Relaxed surfaces of SiV2BeFe4 (P4/mmm)

Miller indices refer to the conventional cell with roughly a = 3.9 Å, c = 5.5 Å. A slab's termination, or an adsorbate's site, needn't be the most stable one. Unless it was free, the lattice is the bulk crystal's, which may come from another functional.

A (100) slab (3 Be, 12 Fe, 3 Si and 6 V atoms), relaxed in r2SCAN with the first 8 atoms held:
24
Lattice="3.8933 0 0 0 5.4911 0 0 0 24.2932" pbc="T T F"
Si 0 0 11.173
Fe 1.947 1.384 11.173
V 0 2.746 11.173
Fe 1.947 4.107 11.173
V 1.947 0 13.12
Fe 0 1.384 13.12
Be 1.947 2.746 13.12
Fe 0 4.107 13.12
Si 0 0 7.194
V 0 2.746 7.299
Fe 1.947 1.33 7.356
Fe 1.947 4.161 7.356
V 1.947 0 9.209
Fe 0 1.402 9.215
Be 1.947 2.746 9.215
Fe 0 4.089 9.215
Si 0 0 15.091
Fe 1.947 1.365 15.082
V 0 2.746 15.068
Fe 1.947 4.126 15.082
Fe 0 1.46 16.936
Fe 0 4.031 16.936
V 1.947 0 17.012
Be 1.947 2.746 16.951

A (112) slab (6 Be, 24 Fe, 6 Si and 12 V atoms), relaxed in r2SCAN:
48
Lattice="5.5059 0 0 0 7.7761 0 0 0 24.2959" pbc="T T F"
Si 0 3.876 7.167
V 2.753 3.929 7.294
V 2.753 7.721 7.309
Fe 1.313 1.916 7.365
Fe 4.193 1.916 7.365
Fe 1.307 5.838 7.366
Fe 4.199 5.838 7.366
Be 0 7.765 7.38
V 0 1.943 9.222
Si 2.753 1.926 9.209
Fe 1.395 3.887 9.219
Fe 4.111 3.887 9.219
V 0 5.799 9.228
Be 2.753 5.82 9.22
Fe 1.394 7.746 9.221
Fe 4.112 7.746 9.221
Fe 1.381 1.931 11.187
Fe 4.125 1.931 11.187
Be 0 3.865 11.18
V 2.753 3.864 11.17
Fe 1.379 5.802 11.175
Fe 4.127 5.802 11.175
Si 0 7.757 11.178
V 2.753 7.759 11.182
V 0 1.92 13.126
Be 2.753 1.919 13.116
Fe 1.372 3.853 13.109
Fe 4.134 3.853 13.109
V 0 5.802 13.114
Si 2.753 5.804 13.118
Fe 1.374 7.759 13.121
Fe 4.131 7.759 13.121
Fe 1.358 1.898 15.077
Fe 4.148 1.898 15.077
V 2.753 3.842 15.074
Si 0 3.859 15.087
Fe 1.359 5.815 15.074
Fe 4.147 5.815 15.074
Be 0 7.741 15.076
V 2.753 7.761 15.068
Fe 1.44 3.869 16.931
Fe 4.065 3.869 16.931
Be 2.753 5.795 16.916
Fe 1.446 7.723 16.93
Fe 4.06 7.723 16.93
V 0 1.856 17.002
V 0 5.84 16.987
Si 2.753 1.909 17.129

A (111) slab (10 Be, 40 Fe, 10 Si and 20 V atoms), relaxed in r2SCAN:
80
Lattice="5.5059 0 0 0 12.2851 0 0 0 26.865" pbc="T T F"
V 2.753 1.077 7.383
Be 0 1.136 7.505
Fe 1.349 11.726 7.987
Fe 4.157 11.726 7.987
Fe 1.429 5.565 8.065
Fe 4.077 5.565 8.065
Si 0 9.801 8.391
Si 2.753 3.694 8.467
V 0 3.85 8.459
V 2.753 9.808 8.518
Fe 1.396 1.866 9.087
Fe 4.11 1.866 9.087
Fe 1.297 7.934 9.135
Fe 4.209 7.934 9.135
Be 2.753 0.01 9.753
Be 0 6.098 9.822
V 2.753 6.143 9.764
V 0 12.259 9.762
Fe 1.395 10.423 10.34
Fe 4.111 10.423 10.34
Fe 1.36 4.281 10.361
Fe 4.146 4.281 10.361
V 0 8.59 10.934
Si 2.753 8.557 10.928
Si 0 2.435 10.964
V 2.753 2.459 10.969
Fe 1.378 0.592 11.585
Fe 4.128 0.592 11.585
Fe 1.374 6.724 11.607
Fe 4.132 6.724 11.607
V 0 4.893 12.222
Be 2.753 4.894 12.221
Be 0 11.034 12.2
V 2.753 11.028 12.191
Fe 1.377 3.059 12.827
Fe 4.129 3.059 12.827
Fe 1.381 9.203 12.81
Fe 4.125 9.203 12.81
V 0 1.207 13.432
Si 2.753 1.207 13.432
Si 0 7.35 13.432
V 2.753 7.35 13.432
Fe 1.377 11.641 14.038
Fe 4.129 11.641 14.038
Fe 1.381 5.497 14.055
Fe 4.125 5.497 14.055
V 0 9.806 14.643
Be 2.753 9.805 14.644
Be 0 3.665 14.665
V 2.753 3.672 14.674
Fe 1.378 1.822 15.28
Fe 4.128 1.822 15.28
Fe 1.374 7.976 15.258
Fe 4.132 7.976 15.258
V 0 6.109 15.931
Si 2.753 6.142 15.937
V 2.753 12.241 15.896
Si 0 12.265 15.901
Fe 1.395 4.277 16.525
Fe 4.111 4.277 16.525
Fe 1.36 10.418 16.504
Fe 4.146 10.418 16.504
Be 0 8.601 17.043
V 0 2.44 17.103
Be 2.753 2.404 17.112
V 2.753 8.557 17.101
Fe 1.297 6.766 17.73
Fe 4.209 6.766 17.73
Fe 1.396 0.548 17.778
Fe 4.11 0.548 17.778
V 2.753 4.892 18.347
V 0 10.85 18.406
Si 2.753 11.005 18.398
Si 0 4.898 18.474
Fe 1.429 9.135 18.8
Fe 4.077 9.135 18.8
Fe 1.349 2.974 18.878
Fe 4.157 2.974 18.878
Be 0 1.279 19.36
V 2.753 1.338 19.482

A (001) slab (3 Be, 12 Fe, 3 Si and 6 V atoms), relaxed in r2SCAN with the first 8 atoms held:
24
Lattice="3.8933 0 0 0 3.8933 0 0 0 29.6492" pbc="T T F"
Si 0 0 12.771
V 1.947 1.947 12.771
Fe 1.947 0 14.155
Fe 0 1.947 14.155
V 0 0 15.517
Be 1.947 1.947 15.517
Fe 1.947 0 16.878
Fe 0 1.947 16.878
Si 0 0 7.266
V 1.947 1.947 7.273
Fe 1.947 0 8.627
Fe 0 1.947 8.627
V 0 0 10.028
Be 1.947 1.947 10.032
Fe 1.947 0 11.367
Fe 0 1.947 11.367
Si 0 0 18.279
V 1.947 1.947 18.289
Fe 1.947 0 19.634
Fe 0 1.947 19.634
Be 1.947 1.947 20.964
V 0 0 21.093
Fe 1.947 0 22.245
Fe 0 1.947 22.245

A (101) slab (4 Be, 16 Fe, 4 Si and 8 V atoms), relaxed in r2SCAN with the first 12 atoms held:
32
Lattice="3.8933 0 0 0 6.7312 0 0 0 26.4764" pbc="T T F"
Fe 1.947 1.099 11.244
Fe 0 4.482 11.256
Si 0 2.228 12.044
Be 1.947 5.593 12.044
Fe 1.947 3.357 12.844
Fe 0 6.704 12.831
V 1.947 1.102 13.632
V 0 4.467 13.632
Fe 0 2.231 14.432
Fe 1.947 5.578 14.419
Be 1.947 3.341 15.22
Si 0 6.707 15.22
V 0 2.193 7.391
V 1.947 5.668 7.425
Fe 1.947 3.33 8.147
Fe 0 0.013 8.159
Si 0 4.473 8.716
Be 1.947 1.119 8.855
Fe 0 2.218 9.612
Fe 1.947 5.614 9.646
V 1.947 3.365 10.475
V 0 6.705 10.483
Fe 1.947 1.106 15.973
Fe 0 4.456 15.997
V 0 2.231 16.835
V 1.947 5.574 16.867
Fe 0 0.007 17.608
Fe 1.947 3.307 17.639
Be 1.947 1.092 18.215
Si 0 4.455 18.389
Fe 0 2.136 18.973
Fe 1.947 5.639 19.004

A (113) slab (14 Be, 56 Fe, 14 Si and 28 V atoms), relaxed in r2SCAN:
112
Lattice="5.5059 0 0 0 19.8355 0 0 0 25.2295" pbc="T T F"
Si 0 0.07 7.297
V 2.753 0.162 7.349
Fe 1.363 1.888 7.739
Fe 4.143 1.888 7.739
Fe 1.415 11.801 7.912
Fe 4.091 11.801 7.912
V 2.753 3.807 8.047
Be 0 3.813 8.101
V 0 13.57 8.086
Be 2.753 13.649 8.175
Fe 1.334 5.711 8.494
Fe 4.172 5.711 8.494
Fe 1.436 15.553 8.506
Fe 4.07 15.553 8.506
Si 0 7.648 8.706
V 0 17.476 8.691
Si 2.753 17.486 8.736
V 2.753 7.732 8.831
Fe 1.279 9.586 9.18
Fe 4.227 9.586 9.18
Fe 1.4 19.423 9.157
Fe 4.106 19.423 9.157
V 0 1.509 9.559
Be 2.753 1.512 9.569
V 2.753 11.382 9.605
Be 0 11.466 9.681
Fe 1.388 3.424 9.91
Fe 4.118 3.424 9.91
Fe 1.362 13.314 9.99
Fe 4.144 13.314 9.99
V 0 5.36 10.31
Si 2.753 5.351 10.304
Si 0 15.243 10.32
V 2.753 15.239 10.34
Fe 1.393 7.275 10.698
Fe 4.113 7.275 10.698
Fe 1.354 17.17 10.68
Fe 4.152 17.17 10.68
V 0 9.14 11.069
Be 2.753 9.165 11.07
V 2.753 19.036 11.062
Be 0 19.06 11.07
Fe 1.377 1.122 11.438
Fe 4.129 1.122 11.438
Fe 1.375 11.043 11.518
Fe 4.131 11.043 11.518
Si 0 3.055 11.83
V 2.753 3.054 11.83
V 0 12.964 11.894
Si 2.753 12.959 11.896
Fe 1.382 4.959 12.235
Fe 4.124 4.959 12.235
Fe 1.37 14.875 12.268
Fe 4.136 14.875 12.268
Be 0 6.853 12.615
V 2.753 6.853 12.615
V 0 16.771 12.615
Be 2.753 16.771 12.615
Fe 1.382 8.746 12.994
Fe 4.124 8.746 12.994
Fe 1.37 18.666 12.961
Fe 4.136 18.666 12.961
V 0 0.741 13.335
Si 2.753 0.747 13.334
Si 0 10.651 13.4
V 2.753 10.651 13.4
Fe 1.375 2.663 13.712
Fe 4.131 2.663 13.712
Fe 1.377 12.583 13.792
Fe 4.129 12.583 13.792
Be 2.753 4.54 14.159
V 0 4.566 14.16
Be 0 14.481 14.159
V 2.753 14.505 14.167
Fe 1.393 6.431 14.532
Fe 4.113 6.431 14.532
Fe 1.354 16.371 14.55
Fe 4.152 16.371 14.55
V 0 8.346 14.919
Si 2.753 8.354 14.925
Si 0 18.298 14.909
V 2.753 18.303 14.889
Fe 1.362 0.391 15.24
Fe 4.144 0.391 15.24
Fe 1.388 10.281 15.319
Fe 4.118 10.281 15.319
Be 0 2.239 15.548
V 2.753 2.324 15.625
V 0 12.197 15.67
Be 2.753 12.194 15.66
Fe 1.279 4.119 16.05
Fe 4.227 4.119 16.05
Fe 1.4 14.118 16.072
Fe 4.106 14.118 16.072
V 2.753 5.974 16.399
Si 0 6.058 16.524
V 0 16.065 16.539
Si 2.753 16.055 16.494
Fe 1.334 7.994 16.736
Fe 4.172 7.994 16.736
Fe 1.436 17.988 16.724
Fe 4.07 17.988 16.724
V 0 0.136 17.143
Be 2.753 0.057 17.055
Be 0 9.893 17.129
V 2.753 9.898 17.182
Fe 1.415 1.905 17.318
Fe 4.091 1.905 17.318
Fe 1.363 11.818 17.491
Fe 4.143 11.818 17.491
V 2.753 13.544 17.881
Si 0 13.636 17.933

A (110) slab (4 Be, 16 Fe, 4 Si and 8 V atoms), relaxed in r2SCAN with the first 16 atoms held:
32
Lattice="5.4911 0 0 0 5.5059 0 0 0 24.1954" pbc="T T F"
V 0 0 10.033
Be 2.746 0 10.033
Si 0 2.753 10.033
V 2.746 2.753 10.033
Fe 1.384 1.376 11.409
Fe 4.107 1.376 11.409
Fe 1.384 4.129 11.409
Fe 4.107 4.129 11.409
Si 0 0 12.786
V 2.746 0 12.786
V 0 2.753 12.786
Be 2.746 2.753 12.786
Fe 1.384 1.376 14.162
Fe 4.107 1.376 14.162
Fe 1.384 4.129 14.162
Fe 4.107 4.129 14.162
Si 0 0 7.216
V 2.746 0 7.271
V 0 2.753 7.284
Be 2.746 2.753 7.429
Fe 1.386 1.373 8.596
Fe 4.105 1.373 8.596
Fe 1.386 4.133 8.596
Fe 4.105 4.133 8.596
Be 2.746 0 15.453
V 0 0 15.612
Si 0 2.753 15.617
V 2.746 2.753 15.603
Fe 1.428 1.321 16.798
Fe 4.063 1.321 16.798
Fe 1.428 4.185 16.798
Fe 4.063 4.185 16.798

A (210) slab (6 Be, 24 Fe, 6 Si and 12 V atoms), relaxed in r2SCAN with the first 16 atoms held:
48
Lattice="5.4911 0 0 0 8.7057 0 0 0 24.1362" pbc="T T F"
V 0 0.871 10.762
Be 2.746 0.871 10.762
Fe 1.384 5.223 10.762
Fe 4.107 5.223 10.762
Si 0 3.482 11.633
V 2.746 3.482 11.633
Fe 1.384 7.835 11.633
Fe 4.107 7.835 11.633
Fe 1.384 1.741 12.503
Fe 4.107 1.741 12.503
V 0 6.094 12.503
Be 2.746 6.094 12.503
Si 0 0 13.374
V 2.746 0 13.374
Fe 1.384 4.353 13.374
Fe 4.107 4.353 13.374
Fe 1.325 3.574 7.444
Fe 4.166 3.574 7.444
V 0 7.708 7.38
Be 2.746 7.8 7.497
Si 0 1.76 8.079
V 2.746 1.888 8.066
Fe 1.437 6.115 8.146
Fe 4.054 6.115 8.146
Fe 1.36 0.02 8.967
Fe 4.131 0.02 8.967
V 0 4.37 9.01
Be 2.746 4.336 9.085
Fe 1.395 2.587 9.877
Fe 4.096 2.587 9.877
Si 0 6.956 9.882
V 2.746 6.965 9.89
V 0 2.626 14.268
Be 2.746 2.613 14.257
Fe 1.361 6.988 14.252
Fe 4.13 6.988 14.252
Fe 1.4 0.857 15.127
Fe 4.091 0.857 15.127
Si 0 5.205 15.142
V 2.746 5.207 15.117
Be 2.746 7.82 15.887
Fe 1.384 3.414 15.988
Fe 4.107 3.414 15.988
V 0 7.762 16.119
Fe 1.475 6.104 16.689
Fe 4.016 6.104 16.689
Si 0 1.732 16.817
V 2.746 1.735 16.755

A (211) slab (7 Be, 28 Fe, 7 Si and 14 V atoms), relaxed in r2SCAN with the first 22 atoms held:
56
Lattice="6.7312 0 0 -2.2275 7.4502 0 0 0 26.1711" pbc="T T F"
V 5.605 1.698 11.011
V 4.492 5.423 11.011
Fe 3.35 1.026 11.422
Fe 2.255 4.741 11.429
Be 1.114 0.344 11.841
Si 0 4.069 11.841
Fe 4.476 3.398 12.252
Fe 3.381 7.112 12.259
V 2.24 2.715 12.671
V 1.126 6.44 12.671
Fe 0.003 2.033 13.089
Fe -1.129 5.769 13.082
Si 4.479 1.361 13.5
Be 3.366 5.086 13.5
Fe 2.224 0.69 13.912
Fe 1.129 4.404 13.919
V 6.719 0.007 14.33
V 5.605 3.732 14.33
Fe 3.35 3.061 14.742
Fe 2.255 6.775 14.749
Be 1.114 2.379 15.16
Si 0 6.104 15.16
Fe 1.403 0.396 7.497
V 4.453 3.457 7.786
V 3.551 7.096 7.785
Fe 2.33 2.628 8.166
Fe 1.084 6.523 8.179
Si 0.039 2.089 8.451
Be -1.084 5.761 8.577
Fe 4.565 1.385 8.889
Fe 3.428 5.078 8.882
V 1.114 4.414 9.184
V 2.274 0.715 9.423
Fe 5.585 3.728 9.722
Fe 4.498 7.44 9.74
Be 3.356 3.059 10.191
Si 2.237 6.756 10.175
Fe 1.106 2.39 10.611
Fe -0.009 6.079 10.605
Fe 5.616 1.717 15.587
Fe 4.499 5.431 15.576
V 3.338 1.043 16.015
V 2.255 4.729 15.999
Fe 1.06 0.349 16.382
Fe -0.028 4.049 16.42
Be 3.343 7.143 16.7
Si 4.444 3.398 16.96
Fe 2.197 2.706 17.27
Fe 1.121 6.432 17.253
V -1.112 5.78 17.644
V -0.058 1.995 17.667
Fe 4.381 1.23 17.93
Fe 3.256 5.26 17.933
Be 1.171 4.407 18.195
Si 2.122 0.662 18.474
Fe 4.399 7.367 18.607

A (201) slab (6 Be, 24 Fe, 6 Si and 12 V atoms), relaxed in r2SCAN with the first 18 atoms held:
48
Lattice="3.8933 0 0 0 11.6518 0 0 0 25.5686" pbc="T T F"
Fe 1.947 5.179 10.95
Fe 0 11.005 10.95
Be 1.947 0.636 11.404
V 0 6.462 11.404
Fe 0 1.92 11.859
Fe 1.947 7.746 11.859
V 1.947 3.224 12.322
Si 0 9.05 12.322
Fe 0 4.529 12.784
Fe 1.947 10.354 12.784
Be 1.947 5.812 13.239
V 0 11.638 13.239
Fe 1.947 1.269 13.694
Fe 0 7.095 13.694
Si 0 2.574 14.157
V 1.947 8.4 14.157
Fe 1.947 3.878 14.619
Fe 0 9.704 14.619
Fe 0 0.832 7.47
Be 1.947 1.984 7.925
V 0 7.682 7.889
Fe 0 3.186 8.241
Fe 1.947 9.045 8.306
Si 0 10.367 8.592
V 1.947 4.607 8.665
Fe 0 5.855 9.13
Fe 1.947 11.642 9.07
V 0 1.276 9.549
Be 1.947 7.106 9.54
Fe 1.947 2.623 10.049
Fe 0 8.368 9.989
Si 0 3.876 10.479
V 1.947 9.735 10.47
V 0 5.143 15.073
Be 1.947 10.99 15.074
Fe 0 0.578 15.522
Fe 1.947 6.447 15.56
V 1.947 1.928 16.034
Si 0 7.775 16.094
Fe 0 3.277 16.449
Fe 1.947 9.01 16.423
Be 1.947 4.466 16.81
V 0 10.334 16.903
Fe 0 5.734 17.284
Fe 1.947 11.625 17.311
V 1.947 7.086 17.682
Si 0 1.226 17.817
Fe 1.947 2.507 18.088

A (110) slab (8 Be, 32 Fe, 8 Si and 16 V atoms), relaxed in r2SCAN:
64
Lattice="5.5059 0 0 0 10.9821 0 0 0 25.5719" pbc="T T F"
Fe 1.408 6.931 7.465
Fe 4.098 6.931 7.465
Fe 1.408 9.543 7.465
Fe 4.098 9.543 7.465
V 2.753 5.547 8.517
V 2.753 10.926 8.517
Si 0 0 8.579
Si 0 5.492 8.579
V 0 2.746 8.736
V 0 8.237 8.688
Be 2.753 8.237 8.775
Be 2.753 2.746 8.89
Fe 1.351 1.402 9.984
Fe 4.155 1.402 9.984
Fe 1.351 4.089 9.984
Fe 4.155 4.089 9.984
Fe 1.393 6.835 10.057
Fe 4.113 6.835 10.057
Fe 1.393 9.638 10.057
Fe 4.113 9.638 10.057
Si 2.753 0.018 11.409
Be 0 2.746 11.41
V 2.753 2.746 11.416
V 0 5.5 11.399
Si 2.753 5.473 11.409
Be 0 8.237 11.419
V 2.753 8.237 11.408
V 0 10.973 11.399
Fe 1.376 1.383 12.779
Fe 4.13 1.383 12.779
Fe 1.376 4.108 12.779
Fe 4.13 4.108 12.779
Fe 1.377 6.874 12.793
Fe 4.129 6.874 12.793
Fe 1.377 9.599 12.793
Fe 4.129 9.599 12.793
V 2.753 0.009 14.173
V 0 2.746 14.164
Be 2.753 2.746 14.153
Si 0 5.509 14.163
V 2.753 5.482 14.173
V 0 8.237 14.156
Be 2.753 8.237 14.162
Si 0 10.964 14.163
Fe 1.36 1.344 15.515
Fe 4.146 1.344 15.515
Fe 1.36 4.147 15.515
Fe 4.146 4.147 15.515
Fe 1.402 6.893 15.588
Fe 4.104 6.893 15.588
Fe 1.402 9.58 15.588
Fe 4.104 9.58 15.588
Be 0 8.237 16.682
Be 0 2.746 16.797
V 2.753 8.237 16.836
V 2.753 2.746 16.884
Si 2.753 0 16.992
Si 2.753 5.491 16.992
V 0 0.056 17.055
V 0 5.435 17.055
Fe 1.345 1.439 18.107
Fe 4.161 1.439 18.107
Fe 1.345 4.052 18.107
Fe 4.161 4.052 18.107
